Relaxed surfaces of Nb2Co3Ge (P63/mmc)

Miller indices refer to the conventional cell with roughly a = 4.8 Å, c = 8.1 Å. A slab's termination, or an adsorbate's site, needn't be the most stable one. Unless it was free, the lattice is the bulk crystal's, which may come from another functional.

A (0001) slab (12 Co, 4 Ge and 8 Nb atoms, net moment 22.5 μB), relaxed in r2SCAN with the first 8 atoms held:
24
Lattice="4.8398 0 0 -2.4199 4.1914 0 0 0 29.4791" pbc="T T F"
Nb 2.42 1.397 12.889
Ge 0 0 13.449
Nb 0 2.794 14.01
Co 1.258 0.726 15.469
Co 3.582 0.726 15.469
Co 2.42 2.739 15.469
Nb 0 2.794 16.928
Ge 0 0 17.489
Co 1.231 0.711 7.476
Co 3.609 0.711 7.476
Co 2.42 2.77 7.476
Nb 0 2.794 8.746
Ge 0 0 9.47
Nb 2.42 1.397 9.93
Co 0 1.456 11.436
Co -1.159 3.463 11.436
Co 1.159 3.463 11.436
Nb 2.42 1.397 18.079
Co 0 1.404 19.494
Co -1.204 3.49 19.494
Co 1.204 3.49 19.494
Nb 2.42 1.397 20.899
Nb 0 2.794 21.58
Ge 0 0 21.702

A (10-12) slab (24 Co, 8 Ge and 16 Nb atoms, net moment 43.3 μB), relaxed in r2SCAN:
48
Lattice="4.8398 0 0 0 11.6423 0 0 0 26.2521" pbc="T T F"
Nb 0 3.53 7.91
Co 1.186 0.73 7.991
Co 3.654 0.73 7.991
Nb 2.42 9.848 8.399
Co 0 6.123 8.5
Ge 0 8.446 8.611
Ge 2.42 2.702 8.724
Co 0 10.816 9.204
Nb 2.42 6.97 9.367
Co 1.209 4.552 9.737
Co 3.631 4.552 9.737
Nb 0 1.971 10.123
Nb 2.42 0.185 10.316
Co 1.244 9.268 10.711
Co 3.596 9.268 10.711
Nb 0 6.773 11.076
Co 2.42 2.952 11.247
Ge 2.42 5.395 11.698
Ge 0 11.195 11.663
Co 2.42 7.836 12.128
Nb 0 4.013 12.215
Co 1.258 1.49 12.625
Co 3.582 1.49 12.625
Nb 2.42 10.587 13.037
Nb 0 8.821 13.216
Co 1.162 6.276 13.627
Co 3.678 6.276 13.627
Nb 2.42 3.753 14.037
Co 0 11.573 14.125
Ge 0 2.371 14.554
Ge 2.42 8.213 14.589
Co 0 4.814 15.005
Nb 2.42 0.993 15.176
Co 1.176 10.141 15.541
Co 3.664 10.141 15.541
Nb 0 7.581 15.936
Nb 2.42 5.795 16.129
Co 1.211 3.214 16.515
Co 3.628 3.214 16.515
Nb 0 0.796 16.885
Co 2.42 8.592 17.048
Ge 0 5.064 17.528
Ge 2.42 10.962 17.641
Co 2.42 1.643 17.753
Nb 0 9.56 17.853
Nb 2.42 4.236 18.342
Co 1.234 7.036 18.261
Co 3.606 7.036 18.261

A (11-20) slab (30 Co, 10 Ge and 20 Nb atoms, net moment 60.4 μB), relaxed in r2SCAN:
60
Lattice="8.0792 0 0 0 8.3828 0 0 0 26.7837" pbc="T T F"
Co 6.059 0.426 7.494
Co 2.02 7.957 7.494
Ge 0 4.191 8.546
Ge 4.04 4.191 8.546
Co 6.059 2.692 8.592
Co 2.02 5.691 8.592
Nb 0.528 1.422 8.688
Nb 3.512 1.422 8.688
Nb 4.568 6.961 8.688
Nb 7.551 6.961 8.688
Co 6.059 0.71 9.716
Co 2.02 3.448 9.705
Co 6.059 4.935 9.705
Co 2.02 7.672 9.716
Ge 0 0 11.013
Ge 4.04 0 11.013
Co 2.02 1.451 10.996
Nb 4.583 2.797 10.974
Nb 7.536 2.797 10.974
Nb 0.543 5.586 10.974
Nb 3.497 5.586 10.974
Co 6.059 6.932 10.996
Co 2.02 3.49 12.088
Co 6.059 4.892 12.088
Co 6.059 0.721 12.229
Co 2.02 7.661 12.229
Nb 0.561 1.411 13.392
Nb 3.479 1.411 13.392
Co 6.059 2.742 13.392
Ge 0 4.191 13.392
Ge 4.04 4.191 13.392
Co 2.02 5.64 13.392
Nb 4.6 6.972 13.392
Nb 7.518 6.972 13.392
Co 6.059 0.721 14.555
Co 2.02 7.661 14.555
Co 2.02 3.49 14.696
Co 6.059 4.892 14.696
Ge 0 0 15.771
Ge 4.04 0 15.771
Co 2.02 1.451 15.788
Nb 4.583 2.797 15.809
Nb 7.536 2.797 15.809
Nb 0.543 5.586 15.809
Nb 3.497 5.586 15.809
Co 6.059 6.932 15.788
Co 6.059 0.71 17.067
Co 2.02 3.448 17.079
Co 6.059 4.935 17.079
Co 2.02 7.672 17.067
Nb 0.528 1.422 18.096
Nb 3.512 1.422 18.096
Nb 4.568 6.961 18.096
Nb 7.551 6.961 18.096
Co 6.059 2.692 18.192
Ge 0 4.191 18.238
Ge 4.04 4.191 18.238
Co 2.02 5.691 18.192
Co 6.059 0.426 19.29
Co 2.02 7.957 19.29

A (10-11) slab (36 Co, 12 Ge and 24 Nb atoms, net moment 63.7 μB), relaxed in r2SCAN:
72
Lattice="9.4179 0 0 -2.4871 9.3546 0 0 0 25.9415" pbc="T T F"
Ge 3.584 0.948 7.479
Co 1.33 0.354 7.896
Co 0.302 5.087 7.896
Nb 6.655 4.265 8.15
Nb 5.505 8.983 8.162
Nb 1.857 2.911 8.525
Nb 0.555 7.747 8.528
Co 5.268 0.06 8.93
Co 4.609 2.562 8.915
Co 3.858 4.788 8.916
Co 3.234 7.109 8.937
Ge 5.657 6.51 9.206
Ge 6.941 1.846 9.271
Co -0.693 3.593 9.422
Co -1.314 5.899 9.421
Co -0.1 1.217 9.512
Co -1.983 8.232 9.51
Nb 1.427 5.393 10.136
Nb 2.677 0.707 10.174
Nb 6.177 4.147 10.739
Co 3.398 3.398 10.751
Co 2.14 8.091 10.761
Nb 4.91 8.816 10.754
Ge 0.974 2.771 11.125
Ge -0.279 7.432 11.134
Nb 5.196 1.384 11.495
Co 8.022 2.138 11.477
Nb 3.935 6.052 11.486
Co 6.761 6.8 11.458
Nb 0.485 0.13 12.095
Nb -0.737 4.811 12.08
Co 2.711 1.933 12.691
Co 2.068 4.352 12.688
Co 1.462 6.603 12.691
Co 0.819 9.025 12.692
Ge 4.449 3.689 12.966
Ge 3.195 8.359 12.975
Co 6.824 3.023 13.25
Co 7.419 0.76 13.251
Co 6.182 5.445 13.25
Co 5.575 7.696 13.254
Nb 0.228 2.563 13.846
Nb -1.037 7.237 13.862
Nb 4.935 1.309 14.447
Co 2.109 0.556 14.465
Co 0.882 5.248 14.484
Nb 3.709 5.996 14.455
Ge 7.923 4.616 14.808
Ge 6.67 9.277 14.817
Nb 2.733 3.232 15.188
Co 5.504 3.957 15.181
Nb 1.467 7.901 15.202
Co 4.246 8.65 15.191
Nb 7.454 1.986 15.768
Nb 6.216 6.655 15.806
Co 0.813 1.476 16.429
Co 0.209 3.816 16.431
Co -0.46 6.149 16.521
Co -1.081 8.455 16.52
Ge 3.19 0.847 16.671
Ge 1.986 5.539 16.735
Co 5.522 0.132 17.027
Co 4.863 2.633 17.012
Co 4.41 4.939 17.004
Co 3.785 7.26 17.026
Nb 7.089 4.301 17.414
Nb 5.786 9.137 17.417
Nb 2.139 3.065 17.779
Nb 0.988 7.783 17.791
Co -0.618 2.339 18.045
Co 7.341 6.961 18.046
Ge 6.547 1.745 18.463

A (10-10) slab (18 Co, 6 Ge and 12 Nb atoms, net moment 36.5 μB), relaxed in r2SCAN:
36
Lattice="4.8398 0 0 0 8.0792 0 0 0 27.3541" pbc="T T F"
Ge 0 4.005 7.574
Co 1.185 6.112 8.236
Co 3.655 6.112 8.236
Co 0 1.897 8.729
Nb 2.42 3.51 8.803
Nb 2.42 0.559 8.901
Co 2.42 6.046 10.137
Nb 0 7.561 10.171
Nb 0 4.585 10.261
Co 1.16 2.027 10.793
Co 3.679 2.027 10.793
Ge 2.42 0.002 11.589
Ge 2.42 4.024 11.589
Co 1.167 6.061 12.328
Co 3.672 6.061 12.328
Nb 0 0.564 12.975
Co 2.42 2.021 13.012
Nb 0 3.48 12.985
Co 0 6.061 14.342
Nb 2.42 4.603 14.379
Nb 2.42 7.52 14.369
Co 1.252 2.021 15.026
Co 3.587 2.021 15.026
Ge 0 4.042 15.765
Ge 0 8.063 15.765
Co 1.259 6.067 16.561
Co 3.58 6.067 16.561
Nb 2.42 0.546 17.093
Co 0 2.006 17.218
Nb 2.42 3.522 17.183
Nb 0 4.598 18.453
Co 2.42 5.936 18.625
Nb 0 7.549 18.551
Co 1.235 2.072 19.118
Co 3.605 2.072 19.118
Ge 2.42 8.045 19.78

A (11-22) slab (30 Co, 10 Ge and 20 Nb atoms, net moment 55.8 μB), relaxed in r2SCAN:
60
Lattice="8.3828 0 0 0 9.4179 0 0 0 25.1596" pbc="T T F"
Co 2.728 0.438 7.665
Ge 4.202 2.327 8.286
Nb 6.931 1.74 8.387
Nb 5.665 6.815 8.426
Ge 0.066 6.988 8.41
Co 4.882 9.325 8.4
Co 0.664 9.369 8.39
Co 3.356 4.739 8.502
Co 7.769 4.64 8.552
Nb 1.411 2.623 8.804
Nb 2.791 7.463 8.798
Co 5.646 4.024 9.321
Co 6.958 8.723 9.414
Nb 2.812 0.512 10.231
Nb 1.43 5.225 10.192
Co 7.655 3.381 10.437
Co 3.49 3.327 10.496
Ge 4.238 5.713 10.543
Co 4.915 8.078 10.505
Ge 0.019 0.972 10.555
Co 0.692 8.025 10.592
Nb 5.587 1.455 10.768
Nb 7.002 6.158 10.787
Co 1.453 2.743 11.525
Co 2.741 7.434 11.539
Nb 5.589 3.971 12.292
Nb 6.969 8.659 12.283
Co 3.467 2.126 12.494
Co 7.629 2.09 12.603
Ge 0 4.444 12.58
Co 0.754 6.797 12.557
Ge 4.191 9.153 12.58
Co 4.916 6.761 12.666
Nb 1.414 0.228 12.877
Nb 2.793 4.916 12.868
Co 5.642 1.454 13.621
Co 6.93 6.144 13.635
Nb 1.381 2.729 14.372
Nb 2.796 7.432 14.392
Co 7.691 0.863 14.567
Ge 4.145 3.175 14.617
Ge 8.364 7.915 14.605
Co 3.467 0.809 14.654
Co 0.727 5.507 14.723
Co 4.893 5.56 14.664
Nb 5.57 8.376 14.929
Nb 6.953 3.662 14.968
Co 1.425 0.164 15.745
Co 2.737 4.863 15.838
Nb 5.592 1.424 16.362
Nb 6.971 6.264 16.356
Co 0.614 4.247 16.607
Ge 8.317 1.899 16.75
Nb 2.718 2.072 16.733
Co 5.027 4.148 16.658
Nb 1.452 7.147 16.772
Co 7.719 8.936 16.77
Co 3.501 8.98 16.76
Ge 4.18 6.56 16.874
Co 5.655 8.45 17.494

A (10-13) slab (30 Co, 10 Ge and 20 Nb atoms, net moment 57.1 μB), relaxed in r2SCAN with the first 20 atoms held:
60
Lattice="4.8398 0 0 2.4199 14.946 0 0 0 25.8897" pbc="T T F"
Nb 2.42 10.547 10.883
Co 3.582 13.122 10.962
Co 6.098 13.122 10.962
Nb 2.42 0.705 11.072
Co 4.84 4.497 11.703
Ge 2.42 7.893 11.921
Co 4.84 11.29 12.14
Nb 4.84 0.136 12.771
Co 1.258 2.664 12.88
Co 3.582 2.664 12.88
Nb 2.42 5.24 12.96
Nb 4.84 7.021 13.148
Ge 4.84 13.603 13.054
Co 3.678 9.596 13.228
Co 6.002 9.596 13.228
Nb 2.42 12.125 13.338
Co 2.42 0.971 13.968
Ge 4.84 4.367 14.187
Co 2.42 7.763 14.406
Nb 4.84 11.556 15.036
Ge 2.42 14.816 7.505
Co 2.42 3.444 7.868
Ge 2.42 5.769 8.349
Nb 4.84 7.165 8.441
Co 3.608 9.727 8.572
Co 6.072 9.727 8.572
Nb 4.84 14.231 8.639
Co 1.213 1.687 8.681
Co 3.626 1.687 8.681
Nb 2.42 12.413 8.674
Nb 4.84 4.277 8.864
Co 2.42 7.963 9.431
Ge 4.84 11.578 9.495
Co 2.42 14.859 9.965
Nb 2.42 3.649 10.456
Co 1.182 6.182 10.608
Co 3.658 6.182 10.608
Nb 4.84 8.769 10.725
Ge 4.84 2.203 10.808
Co 3.61 14.064 15.105
Co 6.069 14.064 15.105
Nb 4.84 1.707 15.248
Ge 2.42 10.081 15.277
Nb 2.42 3.495 15.398
Co 1.236 6.078 15.497
Co 3.603 6.078 15.497
Nb 4.84 8.589 15.638
Co 2.42 12.344 16.354
Ge 2.42 0.653 16.615
Co 4.84 4.302 16.682
Nb 2.42 8.027 17.24
Nb 2.42 14.625 17.3
Co 3.624 10.555 17.384
Co 6.056 10.555 17.384
Nb 4.84 12.904 17.4
Co 1.193 2.52 17.51
Co 3.647 2.52 17.51
Nb 2.42 5.099 17.648
Ge 4.84 6.498 17.754
Co 4.84 8.833 18.236

A (20-23) slab (42 Co, 14 Ge and 28 Nb atoms, net moment 78.1 μB), relaxed in r2SCAN with the first 36 atoms held:
84
Lattice="4.8398 0 0 2.4199 20.4744 0 0 0 26.8177" pbc="T T F"
Co 2.42 4.504 11.224
Co 3.582 14.792 11.158
Co 6.098 14.792 11.158
Ge 2.42 6.99 11.318
Co 2.42 9.476 11.412
Co 3.678 19.662 11.477
Co 6.002 19.662 11.477
Nb 2.42 12.336 11.938
Ge 4.84 1.228 12.145
Nb 4.84 5.69 12.076
Nb 2.42 17.241 12.213
Nb 4.84 10.594 12.352
Co 1.258 3.268 12.812
Co 3.582 3.268 12.812
Co 4.84 13.454 12.877
Ge 4.84 15.94 12.972
Co 1.162 8.138 13.131
Co 3.678 8.138 13.131
Co 4.84 18.426 13.066
Nb 2.42 0.812 13.592
Nb 2.42 14.64 13.73
Ge 2.42 10.178 13.799
Nb 2.42 5.716 13.867
Nb 2.42 19.544 14.006
Co 4.84 1.93 14.531
Co 3.678 12.218 14.466
Co 6.002 12.218 14.466
Ge 4.84 4.416 14.626
Co 4.84 6.902 14.72
Co 3.582 17.088 14.785
Co 6.098 17.088 14.785
Nb 4.84 9.762 15.245
Nb 2.42 3.115 15.384
Nb 4.84 14.666 15.521
Ge 4.84 19.128 15.453
Nb 2.42 8.02 15.66
Nb 4.84 4.667 7.84
Ge 4.84 9.724 7.991
Co 4.84 7.376 8.059
Co 4.84 12.245 8.193
Co 1.188 1.858 8.361
Co 3.652 1.858 8.361
Ge 2.42 3.941 8.743
Nb 4.84 14.781 8.814
Nb 2.42 8.32 8.874
Nb 4.84 19.858 9.099
Nb 2.42 13.109 9.184
Co 1.206 5.943 9.497
Co 3.634 5.943 9.497
Co 2.42 15.981 9.489
Ge 2.42 18.421 9.572
Co 4.84 0.439 9.734
Co 1.273 10.738 9.781
Co 3.567 10.738 9.781
Nb 4.84 3.408 10.243
Nb 4.84 8.308 10.544
Nb 4.84 17.188 10.451
Ge 4.84 12.717 10.577
Nb 2.42 1.654 10.706
Co 1.176 0.683 16.127
Co 3.664 0.683 16.127
Co 2.42 10.858 16.145
Ge 2.42 13.342 16.244
Co 2.42 15.797 16.327
Co 1.206 5.57 16.485
Co 3.634 5.57 16.485
Nb 2.42 18.637 16.87
Nb 4.84 12.07 17.03
Nb 4.84 3.094 17.123
Ge 4.84 7.616 17.127
Nb 4.84 16.848 17.394
Co 2.42 4.186 17.824
Co 1.179 9.646 17.798
Co 3.66 9.646 17.798
Co 4.84 19.824 17.836
Ge 2.42 1.82 18.087
Nb 2.42 7.106 18.132
Co 3.704 14.329 18.073
Co 5.976 14.329 18.073
Nb 4.84 0.449 18.479
Nb 2.42 11.761 18.491
Ge 2.42 16.296 18.728
Co 3.614 18.434 19.186
Co 6.065 18.434 19.186

A (11-21) slab (30 Co, 10 Ge and 20 Nb atoms, net moment 58.6 μB), relaxed in r2SCAN with the first 21 atoms held:
60
Lattice="8.3828 0 0 4.1914 8.4338 0 0 0 26.3249" pbc="T T F"
Nb 2.794 1.944 11.24
Ge 8.383 2.481 11.401
Nb 5.589 3.018 11.562
Co 4.918 0.213 11.935
Co 0.726 0.185 12.026
Co 9.835 4.416 11.98
Nb 5.589 5.814 12.399
Ge 8.383 6.351 12.56
Nb 11.177 6.888 12.721
Co 3.465 4.082 13.094
Co 6.93 8.286 13.14
Co 7.657 4.055 13.185
Nb 6.986 1.25 13.558
Ge 4.191 1.787 13.719
Nb 1.397 2.324 13.88
Co 5.644 3.722 14.299
Co 9.109 7.925 14.344
Co 4.918 7.952 14.253
Nb 9.78 5.119 14.717
Ge 4.191 5.656 14.878
Nb 6.986 6.193 15.039
Co 8.834 1.725 7.549
Ge 8.48 7.75 7.943
Nb 5.747 7.307 8.061
Nb 11.183 8.228 8.26
Co 2.704 1.189 8.57
Co 7.763 5.486 8.583
Co 3.359 5.624 8.552
Ge 4.134 3.207 8.998
Nb 6.93 2.704 9.058
Nb 9.789 3.668 9.303
Co 5.652 5.051 9.529
Co 0.687 0.902 9.624
Co 4.93 0.947 9.64
Nb 9.836 6.503 10.101
Ge 4.245 7.02 10.309
Nb 7.018 7.537 10.413
Co 6.926 0.545 10.829
Co 7.674 4.807 10.755
Co 3.497 4.736 10.855
Co 7.687 3.408 15.397
Co 3.465 3.333 15.508
Co 11.111 7.581 15.453
Nb 2.795 0.591 15.854
Ge 8.382 1.117 15.958
Nb 5.6 1.631 16.174
Co 9.841 3.052 16.72
Co 4.884 7.243 16.681
Co 9.119 7.215 16.668
Nb 5.618 4.409 17.044
Nb 2.758 5.406 17.236
Ge 8.357 4.94 17.256
Co 6.882 6.893 17.712
Co 7.703 2.597 17.802
Co 3.522 2.769 17.79
Nb 11.164 8.352 18.018
Nb 1.446 0.94 18.232
Ge 4.163 0.382 18.371
Co 5.671 2.31 18.674
Co 4.663 6.344 18.738

A (20-21) slab (36 Co, 12 Ge and 24 Nb atoms, net moment 72.6 μB), relaxed in r2SCAN with the first 26 atoms held:
72
Lattice="4.8398 0 0 2.4199 16.6931 0 0 0 26.4725" pbc="T T F"
Nb 4.84 6.576 10.968
Ge 2.42 2.858 11.447
Nb 2.42 15.833 11.926
Co 2.42 0.538 12.346
Co 3.678 8.905 12.266
Co 6.002 8.905 12.266
Nb 4.84 11.572 12.264
Ge 2.42 6.768 12.461
Co 2.42 12.998 12.577
Nb 4.84 1.964 12.659
Co 1.162 4.631 12.657
Co 3.678 4.631 12.657
Nb 4.84 14.396 12.997
Ge 2.42 10.678 13.476
Nb 4.84 6.96 13.955
Co 1.258 0.033 14.294
Co 3.582 0.033 14.294
Nb 2.42 2.699 14.293
Co 2.42 8.358 14.374
Ge 2.42 14.588 14.49
Co 4.84 4.125 14.605
Nb 4.84 9.785 14.687
Co 3.678 12.451 14.686
Co 6.002 12.451 14.686
Nb 2.42 5.524 15.025
Ge 4.84 1.805 15.504
Ge 4.84 3.737 7.547
Nb 2.42 0.079 8.045
Co 4.84 1.452 8.185
Ge 4.84 7.796 8.417
Co 3.545 9.939 8.357
Co 6.135 9.939 8.357
Nb 2.42 12.686 8.374
Co 4.84 14.193 8.488
Nb 2.42 2.993 8.628
Co 1.206 5.62 8.654
Co 3.634 5.62 8.654
Nb 2.42 15.464 9.042
Ge 4.84 11.814 9.284
Nb 2.42 7.981 9.791
Co 1.17 1.091 10.196
Co 3.669 1.091 10.196
Nb 4.84 3.706 10.288
Co 4.84 9.444 10.332
Co 2.42 5.167 10.531
Ge 4.84 15.635 10.505
Nb 2.42 10.873 10.612
Co 3.595 13.497 10.614
Co 6.084 13.497 10.614
Nb 4.84 14.777 15.972
Co 1.244 7.859 16.338
Co 3.595 7.859 16.338
Nb 2.42 10.487 16.343
Ge 4.84 5.718 16.448
Co 2.42 16.183 16.411
Co 4.84 11.925 16.627
Nb 2.42 0.974 16.743
Co 1.262 3.577 16.739
Co 3.578 3.577 16.739
Nb 2.42 13.386 17.147
Ge 4.84 9.544 17.68
Nb 2.42 5.884 17.909
Nb 4.84 1.717 18.245
Co 3.652 15.796 18.274
Co 6.028 15.796 18.274
Co 4.84 7.158 18.465
Ge 4.84 13.586 18.548
Nb 2.42 8.663 18.573
Co 3.547 11.435 18.593
Co 6.133 11.435 18.593
Co 2.42 3.066 18.714
Nb 4.84 4.566 18.9

A (11-23) slab (36 Co, 12 Ge and 24 Nb atoms, net moment 66.3 μB), relaxed in r2SCAN with the first 29 atoms held:
72
Lattice="8.3828 0 0 4.1914 10.8617 0 0 0 25.5442" pbc="T T F"
Nb 6.986 4.809 10.915
Co 1.452 1.272 10.99
Co 4.918 6.735 10.954
Co 9.109 6.671 11.026
Nb 11.177 8.597 11.065
Ge 8.383 9.014 11.44
Nb 5.589 9.431 11.815
Co 7.657 0.432 11.926
Co 3.465 0.496 11.854
Co 2.739 5.894 11.89
Nb 5.589 2.358 11.965
Ge 8.383 2.775 12.34
Nb 2.794 3.192 12.715
Co 4.918 5.054 12.826
Co 9.109 5.118 12.754
Co 9.835 10.517 12.79
Nb 6.986 6.98 12.865
Ge 4.191 7.397 13.24
Nb 9.78 7.814 13.615
Co 6.93 4.277 13.69
Co 7.657 9.676 13.726
Co 11.848 9.74 13.654
Nb 1.397 0.74 13.765
Ge 4.191 1.157 14.14
Nb 6.986 1.574 14.515
Co 9.109 3.436 14.625
Co 4.918 3.5 14.554
Co 5.644 8.899 14.59
Nb 2.794 5.362 14.665
Co 9.837 4.44 7.665
Co 9.265 10.129 7.681
Ge 4.066 1.449 7.806
Nb 6.897 1.501 7.848
Co 3.534 3.825 8.255
Co 7.662 3.838 8.323
Nb 1.46 1.963 8.364
Co 11.168 9.114 8.51
Nb 5.632 5.598 8.614
Ge 8.361 6.143 8.631
Nb 2.756 6.442 9.106
Co 5.589 2.994 9.167
Co 4.864 8.287 9.248
Co 9.084 8.361 9.158
Nb 7.036 10.179 9.34
Ge 4.291 10.706 9.476
Nb 5.593 0.196 10.01
Co 6.925 7.553 10.028
Co 7.653 2.118 10.102
Co 3.493 2.081 10.158
Nb 9.75 4.008 10.205
Ge 4.155 4.403 10.57
Ge 8.386 5.776 15.003
Nb 5.612 6.18 15.384
Co 7.677 8.087 15.436
Co 3.478 8.025 15.497
Co 2.725 2.633 15.566
Nb 9.753 9.978 15.562
Ge 4.26 10.373 16.032
Nb 7.002 10.858 16.246
Co 4.876 1.838 16.442
Co 9.018 1.93 16.4
Nb 6.995 3.707 16.412
Co 9.771 7.216 16.45
Ge 4.254 4.115 16.885
Nb 9.863 4.611 16.954
Co 6.926 1.004 17.102
Co 3.616 6.386 17.145
Co 7.51 6.304 17.189
Nb 5.621 8.321 17.188
Nb 11.01 8.844 17.701
Ge 8.235 8.66 17.801
Co 4.979 0.055 17.916

A (21-30) slab (42 Co, 14 Ge and 28 Nb atoms, net moment 85.3 μB), relaxed in r2SCAN with the first 38 atoms held:
84
Lattice="8.0792 0 0 0 12.8049 0 0 0 26.8419" pbc="T T F"
Ge 0 9.146 11.045
Ge 4.04 9.146 11.045
Co 6.059 1.39 11.256
Co 6.059 7.72 11.319
Co 2.02 12.769 11.531
Nb 0.561 6.402 11.573
Nb 3.479 6.402 11.573
Nb 4.6 3.659 12.101
Nb 7.519 3.659 12.101
Co 6.059 10.097 12.143
Co 2.02 2.341 12.354
Co 2.02 8.671 12.417
Ge 0 0.915 12.629
Ge 4.04 0.915 12.629
Co 6.059 5.963 12.841
Co 6.059 12.293 12.903
Co 2.02 4.537 13.115
Nb 0.561 10.976 13.157
Nb 3.479 10.976 13.157
Co 6.059 1.865 13.727
Nb 4.6 8.232 13.685
Nb 7.519 8.232 13.685
Co 2.02 6.914 13.939
Co 2.02 0.439 14.001
Ge 0 5.488 14.213
Ge 4.04 5.488 14.213
Co 6.059 10.536 14.425
Co 6.059 4.062 14.488
Nb 0.561 2.744 14.741
Nb 3.479 2.744 14.741
Co 2.02 9.11 14.699
Nb 4.6 0 15.269
Nb 7.519 0 15.269
Co 6.059 6.439 15.311
Co 2.02 11.487 15.523
Co 2.02 5.012 15.585
Ge 0 10.061 15.797
Ge 4.04 10.061 15.797
Co 6.059 8.901 7.55
Co 2.02 8.067 7.704
Co 6.059 11.344 8.282
Nb 0.55 10.054 8.543
Nb 3.49 10.054 8.543
Nb 4.551 7.328 9.05
Nb 7.568 7.328 9.05
Co 6.059 0.774 9.079
Co 2.02 6.045 9.205
Co 2.02 12.381 9.215
Ge 0.008 4.581 9.456
Ge 4.032 4.581 9.456
Co 6.059 9.601 9.68
Co 6.059 3.149 9.785
Co 2.02 8.194 9.954
Nb 0.559 1.862 10.089
Nb 3.481 1.862 10.089
Co 6.059 5.528 10.468
Nb 4.561 11.896 10.507
Nb 7.558 11.896 10.507
Co 2.02 4.066 10.749
Co 2.02 10.599 10.762
Co 6.059 2.354 16.083
Co 6.059 8.615 16.07
Nb 0.537 7.33 16.272
Nb 3.502 7.33 16.272
Co 2.02 0.873 16.379
Nb 4.574 4.595 16.827
Nb 7.545 4.595 16.827
Co 6.059 10.983 16.92
Co 2.02 3.224 17.041
Co 2.02 9.623 17.175
Ge 4.058 1.825 17.373
Ge 8.06 1.825 17.373
Co 6.059 0.347 17.63
Co 6.059 6.819 17.702
Co 2.02 5.517 17.801
Nb 0.516 11.902 17.79
Nb 3.524 11.902 17.79
Nb 4.565 9.092 18.311
Nb 7.554 9.092 18.311
Co 2.02 7.89 18.612
Ge 0.021 6.457 18.817
Ge 4.019 6.457 18.817
Co 6.059 11.171 19.156
Co 2.02 10.311 19.304
